Relaxed point defects in BaBi2O6 (P-31m)

Each is one defect in a periodic cell, named by the atoms that it adds and removes. Nearby atoms may have rearranged, and its site needn't be the most stable one. Unless it was free, the lattice is the bulk crystal's, which may come from another functional.

One interstitial Pb atom (Ba6Bi12O36Pb, charge +2), loosely relaxed in r2SCAN:
55
Lattice="8.4089 4.8549 0 0 9.7098 0 0 0 11.5613" pbc="T T T"
Ba 8.069 4.66 0.001
Ba 5.944 9.516 0
O 5.007 4.804 1.589
O 7.359 6.781 1.594
O 4.47 7.842 1.594
O 1.658 6.818 1.695
O 7.878 9.717 1.697
O 7.282 12.589 1.689
O 1.852 2.994 1.816
O 2.093 9.816 1.811
O 4.464 11.474 1.813
Bi 5.606 6.474 2.779
Bi 0.015 3.233 2.907
Bi 2.803 8.102 2.902
Bi 5.603 12.938 2.901
Bi 8.406 11.328 2.97
Bi 2.801 1.62 3.216
O 6.294 4.886 3.991
O 3.888 6.67 3.992
O 6.64 7.858 3.995
O 0.994 1.855 4.206
O 3.918 3.063 4.203
O 0.628 4.836 4.153
O 1.107 7.832 4.15
O 3.502 9.643 4.201
O 6.676 11.603 4.153
Ba 2.805 5.028 5.779
Ba 5.751 9.627 5.783
Ba 8.262 14.479 5.783
O 1.691 3.07 7.354
O 4.978 4.835 7.413
O 7.335 6.75 7.408
O 4.498 7.833 7.404
O 2.108 9.644 7.354
O 4.61 11.569 7.361
O 1.716 6.674 7.568
O 7.723 9.743 7.568
O 7.379 12.721 7.569
Bi 2.798 1.622 8.344
Bi 5.602 6.477 8.591
Bi 0.009 3.228 8.655
Bi 5.599 3.234 8.66
Bi 2.806 8.103 8.655
Bi 8.408 11.332 8.782
O 1.135 1.759 9.747
O 3.757 2.99 9.748
O 3.508 9.819 9.742
O 6.13 4.868 9.869
O 3.948 6.823 9.87
O 6.733 7.739 9.863
O 0.612 4.805 9.965
O 1.145 7.833 9.97
O 6.658 11.634 9.97
Pb 2.799 1.617 11.56
Ba 2.807 5.242 11.553

One interstitial Pb atom (Ba6Bi12O36Pb, charge +4), loosely relaxed in r2SCAN:
55
Lattice="8.4089 4.8549 0 0 9.7098 0 0 0 11.5613" pbc="T T T"
Ba 8.111 14.34 0.008
O 1.891 2.92 1.573
O 5.002 4.816 1.603
O 7.355 6.754 1.587
O 1.629 6.908 1.582
O 4.504 7.818 1.587
O 7.972 9.71 1.587
O 2.17 9.871 1.573
O 4.41 11.489 1.583
O 7.248 12.522 1.595
Bi 0.004 3.239 2.82
Bi 5.623 6.465 2.824
Bi 2.826 8.065 2.83
Bi 5.641 12.948 2.839
Bi 0.015 6.468 2.89
Bi 2.817 11.327 3.091
O 0.742 4.824 4.017
O 6.333 4.852 3.993
O 3.874 6.665 3.991
O 1.09 7.893 4.034
O 6.673 7.887 3.98
O 6.65 11.52 4.035
O 1.031 1.879 4.074
O 3.95 3.013 4.093
O 3.474 9.644 4.08
Ba 2.828 4.964 5.782
Ba 5.719 9.647 5.781
Ba 8.352 14.503 5.781
O 1.706 3.016 7.464
O 7.411 6.674 7.523
O 4.573 7.902 7.526
O 2.188 9.647 7.481
O 4.628 11.593 7.493
O 4.911 4.827 7.555
O 1.779 6.683 7.566
O 7.74 9.715 7.56
O 7.398 12.757 7.583
Bi 2.836 11.332 8.471
Bi 0.017 3.246 8.718
Bi 0.031 6.471 8.736
Bi 5.641 6.476 8.674
Bi 2.841 8.069 8.731
Bi 5.662 12.953 8.747
O 0.668 4.822 9.95
O 1.239 1.777 9.977
O 3.766 2.924 9.984
O 6.101 4.863 9.976
O 4.027 6.907 9.983
O 6.816 7.685 9.959
O 1.167 7.804 9.978
O 3.483 9.877 9.987
O 6.714 11.611 9.979
Pb 2.82 1.63 11.558
Ba 2.828 5.263 11.555
Ba 5.956 9.497 11.557

One interstitial Pb atom (Ba6Bi12O36Pb), loosely relaxed in r2SCAN:
55
Lattice="8.4089 4.8549 0 0 9.7098 0 0 0 11.5613" pbc="T T T"
Ba 2.757 5.223 0.073
Ba 5.938 9.555 0.071
Ba 8.126 14.349 0.082
Pb 2.81 1.624 0.407
O 7.343 6.863 1.443
O 5.067 4.776 1.457
O 4.398 7.798 1.462
O 1.619 6.857 1.691
O 7.912 9.744 1.689
O 7.278 12.551 1.699
O 1.848 3.079 1.901
O 2.027 9.79 1.927
O 4.532 11.436 1.932
Bi 5.608 6.476 2.627
Bi 5.6 3.268 2.907
Bi 2.824 8.092 2.908
Bi 8.393 8.072 2.888
Bi 0.003 6.468 3.003
Bi 2.799 1.627 3.665
O 6.511 4.972 3.785
O 3.858 6.461 3.793
O 6.461 8.02 3.771
O 0.561 4.822 4.187
O 1.15 7.755 4.204
O 6.721 11.677 4.201
O 0.643 1.881 4.298
O 4.13 3.328 4.333
O 3.597 9.345 4.341
Ba 5.816 9.632 5.749
Ba 2.762 5.091 5.751
Ba 8.238 14.409 5.755
O 1.759 3.075 7.448
O 4.978 4.826 7.406
O 7.346 6.744 7.402
O 4.496 7.835 7.403
O 2.065 9.695 7.452
O 4.591 11.501 7.455
O 1.699 6.718 7.564
O 7.77 9.734 7.559
O 7.351 12.676 7.57
Bi 2.805 11.328 8.532
Bi 5.608 6.47 8.582
Bi 0.017 3.216 8.668
Bi 5.581 3.229 8.678
Bi 2.809 8.116 8.675
Bi 0.002 6.467 8.797
O 1.086 1.782 9.82
O 3.805 3.023 9.829
O 6.243 4.873 9.821
O 3.907 6.723 9.819
O 6.673 7.821 9.813
O 3.518 9.757 9.825
O 0.615 4.805 9.974
O 1.139 7.821 9.982
O 6.665 11.625 9.977

One interstitial Pb atom (Ba6Bi12O36Pb, charge +1, atomic moments summing to 0.8 μB), loosely relaxed in r2SCAN:
55
Lattice="8.4089 4.8549 0 0 9.7098 0 0 0 11.5613" pbc="T T T"
O 1.737 3.004 1.707
O 4.941 4.848 1.71
O 1.728 6.707 1.711
O 7.346 6.691 1.666
O 4.544 7.865 1.655
O 2.123 9.707 1.665
O 7.737 9.702 1.655
O 4.534 11.556 1.654
O 7.344 12.717 1.666
Bi 0.002 3.279 2.885
Bi 5.556 6.495 2.888
Bi 2.851 8.06 2.888
Bi 2.842 11.349 2.885
Bi 8.403 11.27 2.891
Bi 5.561 12.913 2.89
Pb 8.406 14.554 2.884
O 1.056 1.824 4.103
O 3.866 2.998 4.121
O 0.669 4.846 4.122
O 6.282 4.848 4.111
O 3.864 6.691 4.123
O 6.679 7.847 4.067
O 1.062 7.862 4.111
O 3.467 9.708 4.065
O 6.669 11.551 4.07
Ba 2.803 4.854 5.83
Ba 5.605 9.703 5.789
Ba 8.403 4.852 6.122
O 1.715 2.973 7.44
O 4.981 4.856 7.447
O 1.712 6.743 7.451
O 7.319 6.743 7.478
O 4.54 7.866 7.466
O 2.169 9.709 7.48
O 7.733 9.713 7.469
O 4.539 11.559 7.464
O 7.325 12.686 7.478
Bi 2.812 1.628 8.663
Bi 0.003 3.253 8.665
Bi 5.589 6.483 8.67
Bi 2.818 8.084 8.671
Bi 8.404 11.316 8.672
Bi 5.596 12.938 8.668
O 1.088 1.886 9.858
O 3.867 3.01 9.863
O 0.674 4.856 9.868
O 6.236 4.854 9.857
O 3.868 6.702 9.877
O 1.086 7.828 9.861
O 6.7 7.819 9.892
O 3.428 9.714 9.889
O 6.688 11.589 9.891
Ba 0.003 0.015 11.209
Ba 2.803 4.855 11.548
Ba 5.605 9.709 11.508

One interstitial Pb atom (Ba12Bi24O72Pb, charge +3, atomic moments summing to 0.9 μB), relaxed in r2SCAN:
109
Lattice="11.2119 0 -5.7806 -5.606 9.7098 -5.7806 5.606 9.7098 5.7806" pbc="T T T"
Bi 2.802 11.311 -8.669
Bi 8.407 11.329 -8.414
O 6.284 4.852 -7.474
O 9.48 6.697 -7.5
O 6.67 7.918 -7.545
O -2.134 9.827 -7.463
O 1.031 11.52 -7.472
O 3.859 12.725 -7.507
O 6.326 14.538 -7.548
O 9.494 2.975 -7.416
O 3.914 6.739 -7.448
O 1.115 7.756 -7.447
O 9.07 9.643 -7.428
O 3.381 9.696 -7.43
O 6.614 11.597 -7.431
O 9.535 12.751 -7.434
O 9.508 16.496 -7.435
Ba 2.812 4.92 -5.815
Ba 8.39 4.863 -5.779
Ba 0.333 9.517 -5.779
Ba 5.554 9.671 -5.745
Ba 8.401 14.63 -5.745
O 1.711 12.674 -4.151
O 10.181 1.804 -4.083
O 7.348 3.006 -4.057
O 10.583 4.853 -4.148
O 7.354 6.685 -4.077
O 1.707 6.783 -4.124
O 4.532 7.808 -4.108
O -1.05 7.912 -4.084
O 10.128 7.851 -4.094
O 2.247 9.721 -4.108
O 7.723 9.708 -4.085
O -3.473 9.826 -4.097
O -1.17 11.495 -4.098
O 10.15 11.538 -4.085
O 4.537 11.573 -4.094
O 7.35 12.726 -4.09
O 4.922 14.565 -4.086
O 10.559 14.556 -4.094
O 7.301 16.445 -4.106
O 10.099 17.465 -4.109
O 4.893 4.828 -4.018
Bi 11.182 3.246 -2.935
Bi 0.015 6.481 -2.889
Bi 5.633 6.474 -2.888
Bi 11.185 6.474 -2.892
Bi -2.797 8.061 -2.932
Bi 2.829 8.106 -2.889
Bi 8.41 8.107 -2.886
Bi 13.99 8.106 -2.891
Bi 8.406 11.326 -2.891
Bi 2.816 11.351 -2.889
Bi 13.999 11.351 -2.89
Bi 5.619 12.938 -2.894
Bi 11.195 12.936 -2.89
Bi 0.022 12.965 -2.937
Bi 5.593 16.158 -2.888
Bi 11.225 16.157 -2.889
Bi 8.41 17.771 -2.887
Bi 5.633 3.246 -2.845
Bi -0.024 3.256 -2.847
Bi 2.797 17.77 -2.845
O 1.02 11.533 -1.761
O 1.167 1.786 -1.685
O 3.765 2.948 -1.683
O 0.72 4.842 -1.694
O 9.473 6.696 -1.689
O 3.937 6.795 -1.67
O 1.123 7.795 -1.653
O 12.288 7.809 -1.673
O 6.687 7.853 -1.684
O 3.421 9.731 -1.669
O 9.094 9.714 -1.693
O 14.569 9.722 -1.67
O 6.663 11.541 -1.697
O 12.278 11.576 -1.685
O 3.862 12.735 -1.7
O 9.46 12.732 -1.698
O 0.678 14.569 -1.728
O 6.263 14.554 -1.689
O 1.049 17.623 -1.695
O 6.227 4.853 -1.63
O 3.89 16.448 -1.632
Pb 2.8 1.617 -0.001
Ba 8.422 4.863 0
Ba 2.802 5.238 -0.001
Ba 16.484 9.517 0.001
Ba 0.06 9.684 0.036
Ba 5.547 9.684 -0.035
Ba 11.266 9.67 -0.035
Ba 2.8 14.544 0
O 7.747 9.638 1.648
O 7.279 12.746 1.65
O 1.719 16.444 1.638
O 1.837 2.948 1.683
O 4.885 4.844 1.692
O 7.344 6.69 1.725
O 1.669 6.796 1.668
O 4.484 7.793 1.654
O 2.187 9.728 1.67
O 13.437 9.693 1.654
O 10.203 11.592 1.652
O 1.736 12.721 1.691
O 4.928 14.571 1.725
O 10.149 7.919 1.768
O 4.586 11.527 1.765
Bi 8.408 11.326 2.632
Bi 5.592 6.481 2.889
